Relaxed structures from a DFT study of the Si vacancy at the Si core of the Frank partial of vacancy type in SiC (P63mc)

They can include metastable forms and reference structures, such as a clean host or a free molecule. Learned potentials proposed many of the starting structures, and made any amorphous part.

The defect in the dipole's cell (C360Si359, charge -2), relaxed in r2SCAN:
719
Lattice="15.9459 -19.0004 0.0069 16.0182 19.0004 0.1043 0 0 12.3107" pbc="T T T"
C 15.936 -9.072 0.033
Si 19.472 -8.439 0.046
C 14.195 -6.486 0.047
C 21.253 -8.995 0.05
Si 24.801 -8.032 0.065
C 19.478 -6.552 0.063
Si 15.981 -5.931 0.061
Si 21.233 -5.872 0.069
C 16.027 -4.06 0.09
C 21.239 -4.014 0.084
C 10.71 -3.706 0.062
Si 17.791 -3.44 0.091
Si 12.549 -3.335 0.092
Si 22.977 -3.339 0.091
C 17.863 -1.566 0.117
C 23.071 -1.483 0.127
Si 16.127 -0.935 0.133
Si 21.309 -0.931 0.119
C 21.232 0.904 0.113
Si 19.516 1.548 0.122
C 8.988 2.864 0.117
C 24.692 3.147 0.106
C 14.291 3.41 0.145
C 19.489 3.42 0.111
Si 10.732 3.746 0.145
Si 21.255 3.978 0.099
Si 16.031 4.056 0.129
C 26.585 5.294 0.106
C 10.688 5.604 0.11
Si 7.115 5.746 0.066
C 21.276 5.845 0.088
C 16.01 5.929 0.108
Si 12.457 6.376 0.11
Si 17.772 6.569 0.1
C 7.128 7.654 0.065
C 12.468 8.253 0.093
C 17.77 8.46 0.086
Si 10.66 8.686 0.086
Si 15.994 9.076 0.087
C 10.664 10.566 0.07
C 12.69 -1.51 0.168
Si 10.98 -0.869 0.222
C 28.226 -0.426 0.188
C 16.118 0.93 0.155
Si 14.386 1.55 0.183
C 11.043 0.919 0.28
Si 24.364 1.364 0.268
Si 9.222 1.023 0.392
Si 6.353 0.23 1.227
C 8.001 -3.317 1.409
Si 4.46 -2.307 1.428
C 4.499 -0.358 1.356
C 16.786 -16.757 1.486
C 18.619 -14.202 1.528
C 13.232 -14.038 1.518
Si 15.026 -13.495 1.523
C 15.042 -11.569 1.549
C 9.727 -11.078 1.537
Si 13.284 -10.823 1.543
C 7.945 -8.381 1.509
Si 11.515 -8.146 1.544
C 6.168 -5.674 1.482
Si 7.972 -5.224 1.467
C 2.637 -2.906 1.46
Si 0.799 0.316 1.454
Si 27.255 0.497 1.508
C 6.35 2.285 1.482
Si 2.658 2.873 1.479
Si 20.403 -13.52 1.551
C 20.402 -11.589 1.576
Si 18.606 -11 1.564
C 18.598 -9.098 1.581
C 13.267 -8.926 1.559
C 23.927 -8.746 1.603
Si 16.829 -8.458 1.577
Si 22.12 -8.307 1.596
C 16.843 -6.568 1.598
C 22.119 -6.441 1.606
C 11.521 -6.261 1.558
Si 18.609 -5.94 1.605
Si 13.34 -5.832 1.588
Si 23.873 -5.717 1.611
C 18.641 -4.067 1.626
C 13.397 -3.981 1.627
C 23.849 -3.906 1.617
Si 15.181 -3.418 1.633
Si 20.392 -3.408 1.629
Si 9.818 -3.01 1.604
Si 25.5 -2.972 1.603
C 29.137 -2.979 1.609
Si 24.217 -1.111 1.595
C 30.94 -0.315 1.584
C 25.332 0.419 1.553
Si 22.2 1.52 1.599
C 27.372 2.516 1.592
Si 29.186 3.011 1.592
Si 8.035 3.307 1.63
C 22.09 3.375 1.643
Si 23.879 3.827 1.63
C 8.029 5.218 1.617
C 23.93 5.67 1.635
C 18.642 5.928 1.639
Si 25.756 6.022 1.627
Si 9.776 6.098 1.642
Si 15.125 6.536 1.645
Si 20.421 6.5 1.631
C 9.798 7.981 1.627
Si 7.983 8.376 1.606
C 15.123 8.42 1.629
C 20.42 8.386 1.62
Si 23.995 8.727 1.623
Si 13.329 8.943 1.629
Si 18.659 9.073 1.621
C 13.32 10.84 1.614
C 18.646 10.971 1.609
Si 11.512 11.308 1.605
Si 22.205 11.416 1.607
Si 16.862 11.629 1.609
C 11.498 13.223 1.595
C 16.849 13.548 1.597
Si 13.233 14.082 1.605
Si 18.643 14.171 1.587
Si 14.985 16.748 1.584
C 15.273 -1.554 1.672
C 20.466 -1.549 1.659
Si 13.548 -0.915 1.704
Si 18.721 -0.937 1.66
C 13.565 0.927 1.734
C 18.699 0.928 1.675
Si 16.962 1.562 1.687
C 11.678 3.321 1.695
C 16.896 3.438 1.667
Si 13.409 3.99 1.68
Si 18.646 4.052 1.654
C 13.371 5.84 1.652
C 9.951 -1.178 1.79
Si 11.827 1.507 1.793
C 8.765 -0.069 2.04
C 7.286 -0.56 2.609
Si 7.183 -2.51 2.903
Si 3.57 0.302 2.933
C 14.05 -16.696 3.034
Si 15.872 -16.105 3.032
Si 8.85 -7.847 3.047
C 8.835 -5.946 3.024
Si 5.316 -4.948 3.014
C 5.352 -3.004 2.976
C 1.738 -0.329 2.98
C 3.589 2.236 3.01
Si 5.401 2.907 3.031
C 15.915 -14.174 3.06
Si 17.709 -13.56 3.07
Si 12.383 -13.304 3.059
C 17.718 -11.638 3.097
C 12.383 -11.382 3.079
Si 15.94 -10.973 3.092
Si 21.264 -10.887 3.123
Si 10.637 -10.564 3.073
C 15.936 -9.074 3.11
C 21.253 -8.999 3.13
C 10.603 -8.67 3.079
Si 14.178 -8.367 3.103
Si 19.474 -8.437 3.125
Si 24.803 -8.041 3.147
C 14.196 -6.486 3.125
C 19.482 -6.548 3.141
C 24.806 -6.175 3.149
Si 15.982 -5.93 3.139
Si 21.239 -5.867 3.146
Si 10.662 -5.57 3.096
Si 26.529 -5.258 3.145
C 10.71 -3.705 3.14
C 26.498 -3.332 3.144
Si 28.185 -2.335 3.13
C 28.105 -0.278 3.121
Si 29.986 0.343 3.114
Si 24.611 1.235 3.124
C 24.705 3.082 3.149
Si 26.568 3.312 3.137
C 5.384 4.871 3.083
Si 7.116 5.746 3.143
C 7.128 7.653 3.143
C 10.667 10.563 3.147
C 21.306 10.847 3.147
Si 19.541 11.584 3.145
C 14.158 13.477 3.144
C 19.534 13.503 3.128
Si 15.936 14.182 3.135
C 15.92 16.106 3.124
Si 17.736 16.747 3.104
C 16.029 -4.059 3.167
C 21.255 -4.001 3.16
Si 17.793 -3.438 3.168
Si 12.548 -3.335 3.17
Si 23.001 -3.32 3.151
C 17.864 -1.565 3.195
C 12.688 -1.51 3.244
C 23.168 -1.424 3.153
Si 16.129 -0.936 3.21
Si 21.374 -0.906 3.177
C 16.126 0.929 3.229
C 21.34 0.925 3.199
Si 19.579 1.549 3.203
C 8.987 2.864 3.194
C 14.293 3.409 3.221
C 19.497 3.42 3.193
Si 10.731 3.746 3.223
Si 21.257 3.981 3.186
Si 16.033 4.055 3.204
C 26.6 5.248 3.161
C 10.688 5.604 3.188
C 21.277 5.849 3.175
C 16.01 5.928 3.185
Si 23.075 6.336 3.166
Si 12.457 6.375 3.187
Si 17.773 6.568 3.176
C 23.074 8.212 3.163
C 12.469 8.251 3.171
C 17.77 8.459 3.163
Si 10.662 8.684 3.163
Si 21.322 8.956 3.158
Si 15.994 9.075 3.164
C 15.979 10.974 3.151
Si 14.179 11.548 3.152
Si 10.979 -0.869 3.299
Si 14.391 1.55 3.259
C 11.041 0.919 3.357
Si 9.221 1.024 3.469
Si 6.355 0.23 4.305
C 4.502 -0.358 4.434
Si 7.972 -5.224 4.545
C 8.001 -3.317 4.487
C 2.639 -2.907 4.537
Si 4.462 -2.307 4.506
Si 0.797 0.317 4.53
C 16.787 -16.756 4.567
C 18.618 -14.202 4.606
C 13.236 -14.037 4.598
Si 15.031 -13.493 4.604
Si 20.403 -13.521 4.629
C 15.043 -11.57 4.627
C 9.731 -11.095 4.607
Si 18.606 -10.999 4.642
Si 13.284 -10.826 4.622
C 13.267 -8.928 4.636
C 7.948 -8.381 4.587
Si 11.516 -8.143 4.621
C 11.521 -6.26 4.635
C 6.169 -5.674 4.56
C 25.365 0.426 4.642
C 6.35 2.286 4.56
Si 2.661 2.873 4.559
C 20.402 -11.59 4.654
C 18.599 -9.098 4.658
C 23.926 -8.751 4.683
Si 16.83 -8.459 4.654
Si 22.12 -8.308 4.673
C 16.845 -6.567 4.675
C 22.12 -6.441 4.684
Si 18.612 -5.937 4.682
Si 13.34 -5.831 4.665
Si 23.872 -5.713 4.686
C 18.648 -4.063 4.701
C 13.397 -3.981 4.704
C 23.848 -3.895 4.69
Si 15.18 -3.418 4.71
Si 20.402 -3.4 4.7
Si 9.818 -3.01 4.682
Si 25.504 -2.974 4.688
C 29.123 -2.944 4.678
C 15.269 -1.554 4.746
C 20.497 -1.537 4.715
Si 24.242 -1.097 4.683
Si 18.737 -0.936 4.726
C 30.912 -0.313 4.66
Si 27.257 0.512 4.666
C 18.716 0.928 4.743
C 27.381 2.52 4.686
Si 29.198 3.018 4.686
Si 8.035 3.307 4.708
C 16.896 3.437 4.743
C 22.101 3.352 4.728
Si 23.889 3.792 4.696
Si 18.644 4.052 4.73
C 8.029 5.218 4.695
C 23.936 5.646 4.694
C 13.371 5.84 4.729
C 18.64 5.929 4.716
Si 25.76 5.998 4.703
Si 9.776 6.098 4.72
Si 15.126 6.535 4.722
Si 20.415 6.508 4.707
C 9.799 7.981 4.705
Si 7.983 8.373 4.685
C 15.124 8.419 4.706
C 20.416 8.391 4.698
Si 23.996 8.727 4.698
Si 13.33 8.94 4.706
Si 18.657 9.075 4.699
C 13.321 10.834 4.691
C 18.645 10.972 4.687
Si 11.514 11.302 4.687
Si 22.205 11.415 4.684
Si 16.862 11.629 4.687
C 11.501 13.215 4.681
C 16.851 13.547 4.674
Si 13.229 14.086 4.678
Si 18.644 14.171 4.664
Si 14.984 16.75 4.661
Si 13.546 -0.915 4.779
C 13.565 0.927 4.807
Si 22.234 1.495 4.805
Si 16.972 1.561 4.757
C 11.678 3.321 4.772
Si 13.409 3.99 4.757
C 9.95 -1.178 4.868
Si 11.826 1.507 4.869
C 8.765 -0.069 5.118
C 7.286 -0.561 5.687
Si 7.183 -2.51 5.981
Si 3.569 0.302 6.008
C 14.047 -16.697 6.119
Si 15.87 -16.106 6.117
C 15.914 -14.175 6.14
Si 17.709 -13.561 6.149
Si 12.382 -13.304 6.145
Si 10.637 -10.565 6.147
Si 8.85 -7.847 6.125
C 8.835 -5.946 6.102
Si 5.316 -4.948 6.092
C 5.352 -3.004 6.054
C 1.736 -0.329 6.052
Si 24.522 1.254 6.096
C 3.589 2.236 6.089
Si 5.401 2.906 6.109
C 17.717 -11.639 6.175
C 12.383 -11.382 6.158
Si 15.94 -10.973 6.171
Si 21.264 -10.887 6.201
C 15.936 -9.074 6.187
C 21.253 -8.999 6.207
C 10.603 -8.67 6.153
Si 14.178 -8.367 6.18
Si 19.474 -8.437 6.202
Si 24.802 -8.041 6.224
C 14.196 -6.487 6.201
C 19.481 -6.548 6.219
C 24.805 -6.175 6.223
Si 15.981 -5.931 6.215
Si 21.238 -5.867 6.223
Si 10.663 -5.57 6.174
Si 26.528 -5.259 6.229
C 16.028 -4.059 6.242
C 21.253 -4.002 6.234
C 10.71 -3.705 6.218
Si 17.792 -3.438 6.241
Si 12.548 -3.335 6.247
Si 22.997 -3.319 6.228
C 26.497 -3.333 6.229
Si 28.181 -2.335 6.225
C 23.157 -1.422 6.224
C 28.09 -0.279 6.215
Si 29.978 0.342 6.216
C 24.706 3.091 6.228
Si 26.559 3.311 6.245
C 5.384 4.871 6.161
C 26.601 5.249 6.239
Si 7.116 5.746 6.222
C 21.273 5.854 6.243
Si 23.074 6.335 6.231
C 7.128 7.653 6.221
C 23.074 8.211 6.232
C 12.469 8.25 6.249
C 17.77 8.46 6.241
Si 10.662 8.683 6.242
Si 21.322 8.955 6.234
Si 15.994 9.075 6.242
C 10.667 10.563 6.228
C 21.306 10.847 6.225
C 15.979 10.973 6.229
Si 14.179 11.548 6.226
Si 19.541 11.584 6.223
C 14.158 13.476 6.213
C 19.534 13.503 6.206
Si 15.936 14.182 6.21
C 15.919 16.106 6.196
Si 17.735 16.747 6.179
C 17.862 -1.565 6.258
C 12.689 -1.509 6.322
Si 16.127 -0.935 6.28
Si 21.359 -0.91 6.262
C 16.123 0.93 6.296
C 21.279 0.92 6.32
Si 19.545 1.55 6.293
Si 14.388 1.55 6.331
C 8.987 2.864 6.272
C 14.292 3.41 6.298
C 19.489 3.422 6.27
Si 10.731 3.746 6.3
Si 21.248 3.99 6.257
Si 16.032 4.055 6.281
C 10.688 5.604 6.266
C 16.01 5.928 6.262
Si 12.457 6.374 6.265
Si 17.772 6.568 6.253
Si 10.979 -0.869 6.377
C 11.042 0.919 6.433
Si 9.221 1.024 6.546
Si 6.353 0.23 7.383
C 4.499 -0.359 7.512
C 16.784 -16.758 7.648
C 6.168 -5.674 7.638
Si 7.972 -5.224 7.623
C 8.001 -3.317 7.564
C 2.637 -2.906 7.614
Si 4.46 -2.307 7.583
Si 0.796 0.315 7.605
C 6.35 2.285 7.638
Si 2.657 2.873 7.639
C 18.618 -14.202 7.683
C 13.229 -14.04 7.679
Si 15.024 -13.496 7.686
Si 20.403 -13.521 7.707
C 15.042 -11.57 7.705
C 20.402 -11.589 7.732
C 9.726 -11.079 7.678
Si 18.606 -11 7.72
Si 13.284 -10.824 7.702
C 18.598 -9.099 7.735
C 13.267 -8.927 7.712
Si 16.829 -8.459 7.731
C 7.945 -8.382 7.664
Si 11.515 -8.146 7.699
C 11.521 -6.261 7.713
Si 13.339 -5.831 7.742
C 29.135 -2.979 7.744
C 30.932 -0.316 7.734
C 25.266 0.443 7.734
Si 18.643 14.171 7.742
Si 14.983 16.747 7.736
C 23.927 -8.747 7.762
Si 22.119 -8.307 7.751
C 16.842 -6.569 7.751
C 22.118 -6.441 7.76
Si 18.608 -5.941 7.759
Si 23.871 -5.716 7.76
C 18.638 -4.069 7.777
C 13.397 -3.981 7.781
C 23.846 -3.905 7.761
Si 15.181 -3.418 7.786
Si 20.388 -3.412 7.773
Si 9.818 -3.01 7.76
Si 25.496 -2.968 7.771
C 15.273 -1.553 7.821
C 20.456 -1.554 7.776
Si 24.206 -1.109 7.769
Si 18.712 -0.938 7.797
Si 27.216 0.503 7.82
C 18.673 0.927 7.82
Si 16.946 1.562 7.833
C 27.364 2.513 7.78
Si 29.18 3.008 7.779
Si 8.035 3.307 7.786
C 11.677 3.321 7.85
C 16.89 3.439 7.821
C 22.078 3.383 7.796
Si 23.874 3.823 7.758
Si 13.408 3.99 7.834
Si 18.64 4.055 7.808
C 8.029 5.217 7.773
C 23.927 5.667 7.76
C 13.371 5.84 7.807
C 18.64 5.93 7.794
Si 25.755 6.02 7.777
Si 9.776 6.098 7.798
Si 15.125 6.536 7.799
Si 20.418 6.504 7.786
C 9.798 7.981 7.783
Si 7.983 8.376 7.763
C 15.123 8.42 7.784
C 20.419 8.389 7.776
Si 23.994 8.726 7.773
Si 13.329 8.943 7.784
Si 18.658 9.074 7.777
C 13.32 10.839 7.769
C 18.645 10.972 7.764
Si 11.511 11.308 7.768
Si 22.204 11.415 7.762
Si 16.862 11.629 7.764
C 11.498 13.223 7.765
C 16.849 13.547 7.75
Si 13.232 14.082 7.75
C 9.951 -1.178 7.946
Si 13.548 -0.914 7.856
C 13.565 0.927 7.883
Si 11.826 1.507 7.945
Si 22.141 1.531 7.893
C 8.766 -0.069 8.195
C 7.286 -0.56 8.765
C 5.351 -3.004 9.131
Si 7.182 -2.51 9.059
C 28.202 -0.424 9.141
C 1.733 -0.33 9.132
Si 3.566 0.302 9.087
Si 24.319 1.364 9.066
C 14.026 -16.711 9.201
Si 15.848 -16.114 9.197
C 15.912 -14.177 9.217
Si 17.705 -13.563 9.226
Si 12.372 -13.3 9.227
C 12.384 -11.374 9.236
Si 15.941 -10.971 9.248
Si 10.635 -10.569 9.225
C 10.601 -8.671 9.232
Si 8.849 -7.848 9.203
C 8.835 -5.947 9.179
Si 5.315 -4.948 9.17
C 3.588 2.235 9.166
Si 5.4 2.906 9.187
C 5.383 4.87 9.238
C 17.718 -11.64 9.252
Si 21.264 -10.885 9.279
C 15.936 -9.072 9.263
C 21.253 -8.996 9.287
Si 14.177 -8.366 9.258
Si 19.472 -8.439 9.28
Si 24.801 -8.032 9.305
C 19.477 -6.553 9.297
C 14.195 -6.486 9.279
C 24.803 -6.161 9.305
Si 15.98 -5.931 9.293
Si 21.233 -5.872 9.3
Si 10.662 -5.571 9.251
Si 26.522 -5.234 9.313
C 16.027 -4.06 9.321
C 21.238 -4.014 9.31
C 10.71 -3.705 9.295
Si 17.79 -3.44 9.321
Si 12.549 -3.335 9.325
Si 22.975 -3.337 9.29
C 26.488 -3.3 9.314
Si 28.198 -2.316 9.285
C 17.86 -1.567 9.341
C 23.066 -1.48 9.255
Si 21.302 -0.933 9.312
Si 29.94 0.316 9.29
C 8.988 2.864 9.35
C 24.686 3.139 9.276
Si 26.548 3.338 9.342
C 19.483 3.422 9.349
Si 21.249 3.985 9.341
C 26.582 5.29 9.296
C 10.688 5.604 9.344
Si 7.115 5.746 9.299
C 21.274 5.849 9.331
C 16.009 5.929 9.34
Si 23.077 6.327 9.314
Si 12.457 6.376 9.343
Si 17.772 6.569 9.332
C 7.128 7.654 9.299
C 23.076 8.207 9.313
C 12.468 8.253 9.326
C 17.769 8.461 9.318
Si 10.66 8.686 9.32
Si 21.324 8.954 9.313
Si 15.993 9.076 9.32
C 10.664 10.566 9.305
C 21.306 10.846 9.303
C 15.978 10.975 9.306
Si 14.179 11.552 9.305
Si 19.541 11.584 9.301
C 14.158 13.481 9.293
C 19.534 13.503 9.284
Si 15.935 14.183 9.288
C 15.919 16.105 9.274
Si 17.733 16.747 9.257
C 12.691 -1.509 9.4
Si 16.125 -0.935 9.361
C 16.112 0.93 9.379
C 21.202 0.901 9.368
Si 19.496 1.55 9.363
Si 14.382 1.551 9.411
C 14.289 3.41 9.377
Si 10.732 3.746 9.378
Si 16.029 4.057 9.359
Si 10.981 -0.869 9.454
C 11.043 0.919 9.512
Si 9.222 1.023 9.624
Si 6.353 0.23 10.46
C 8.001 -3.317 10.642
C 4.499 -0.359 10.589
C 16.782 -16.761 10.722
C 7.945 -8.383 10.742
C 6.168 -5.674 10.716
Si 7.972 -5.224 10.7
C 2.637 -2.906 10.692
Si 4.459 -2.307 10.661
Si 0.787 0.312 10.683
C 6.35 2.285 10.715
Si 2.655 2.872 10.714
C 18.617 -14.203 10.761
C 13.247 -14.016 10.754
Si 15.024 -13.487 10.759
Si 20.402 -13.521 10.784
C 15.049 -11.56 10.782
C 20.401 -11.59 10.809
C 9.724 -11.086 10.763
Si 18.605 -11.001 10.797
Si 13.287 -10.822 10.777
C 18.597 -9.1 10.813
C 13.267 -8.924 10.791
C 23.927 -8.746 10.838
Si 16.828 -8.459 10.809
Si 22.123 -8.298 10.829
Si 11.515 -8.146 10.777
C 16.841 -6.569 10.83
C 22.126 -6.426 10.839
C 11.52 -6.261 10.79
Si 18.607 -5.941 10.837
Si 13.339 -5.832 10.82
Si 23.88 -5.676 10.84
C 23.856 -3.841 10.844
Si 9.819 -3.011 10.838
C 29.134 -2.962 10.83
Si 25.495 -2.836 10.842
Si 23.944 -1.044 10.844
C 30.922 -0.326 10.811
C 23.904 0.781 10.837
C 27.319 2.729 10.846
Si 29.108 3.003 10.842
Si 23.885 3.786 10.849
Si 7.982 8.377 10.84
C 13.32 10.84 10.847
C 18.645 10.972 10.842
Si 11.513 11.311 10.842
Si 22.205 11.415 10.84
Si 16.861 11.63 10.842
C 11.502 13.223 10.835
C 16.849 13.548 10.829
Si 13.232 14.094 10.832
Si 18.642 14.171 10.82
Si 14.982 16.745 10.815
C 18.638 -4.069 10.857
C 13.397 -3.981 10.86
Si 15.181 -3.418 10.866
Si 20.389 -3.415 10.856
C 15.274 -1.553 10.903
C 20.463 -1.555 10.872
Si 13.548 -0.915 10.936
Si 18.712 -0.94 10.884
C 18.66 0.925 10.903
Si 22.097 1.448 10.883
Si 16.939 1.561 10.916
Si 8.035 3.307 10.863
C 11.677 3.321 10.928
C 22.097 3.314 10.872
C 16.888 3.439 10.9
Si 13.408 3.99 10.913
Si 18.637 4.055 10.887
C 8.029 5.218 10.85
C 23.925 5.643 10.853
C 13.371 5.841 10.885
C 18.639 5.931 10.873
Si 25.755 6.008 10.857
Si 9.776 6.098 10.875
Si 15.126 6.536 10.878
Si 20.417 6.507 10.865
C 9.798 7.982 10.86
C 15.123 8.421 10.862
C 20.418 8.39 10.854
Si 23.995 8.725 10.854
Si 13.329 8.944 10.862
Si 18.658 9.075 10.855
C 9.952 -1.178 11.024
C 13.565 0.927 10.965
Si 11.826 1.507 11.025
C 8.766 -0.069 11.273
C 7.286 -0.56 11.842
Si 7.182 -2.51 12.136
Si 5.315 -4.948 12.247
C 5.351 -3.004 12.209
C 1.733 -0.33 12.209
Si 3.566 0.302 12.164
C 3.588 2.235 12.242
C 14.03 -16.71 12.263
Si 15.851 -16.112 12.262
C 15.913 -14.176 12.293
Si 17.705 -13.563 12.303
Si 12.375 -13.298 12.288
C 17.718 -11.639 12.331
C 12.385 -11.372 12.313
Si 15.942 -10.97 12.325
Si 10.636 -10.568 12.305
C 10.601 -8.671 12.31
Si 14.177 -8.366 12.336
Si 8.849 -7.848 12.28
C 8.835 -5.947 12.257
Si 10.662 -5.571 12.329
Si 29.955 0.315 12.347
Si 5.4 2.906 12.264
C 5.383 4.871 12.315
Si 17.733 16.747 12.336
Si 21.264 -10.885 12.355
C 24.803 -6.161 12.376
Si 26.523 -5.234 12.37
C 26.491 -3.299 12.367
Si 28.205 -2.318 12.378
Si 26.555 3.346 12.351
Si 23.078 6.328 12.394
C 23.076 8.207 12.393
Si 21.324 8.954 12.391
C 21.306 10.846 12.381
C 15.978 10.975 12.384
Si 14.179 11.552 12.383
Si 19.541 11.584 12.378
C 14.158 13.481 12.373
C 19.534 13.503 12.362
Si 15.935 14.184 12.367
C 15.919 16.105 12.354
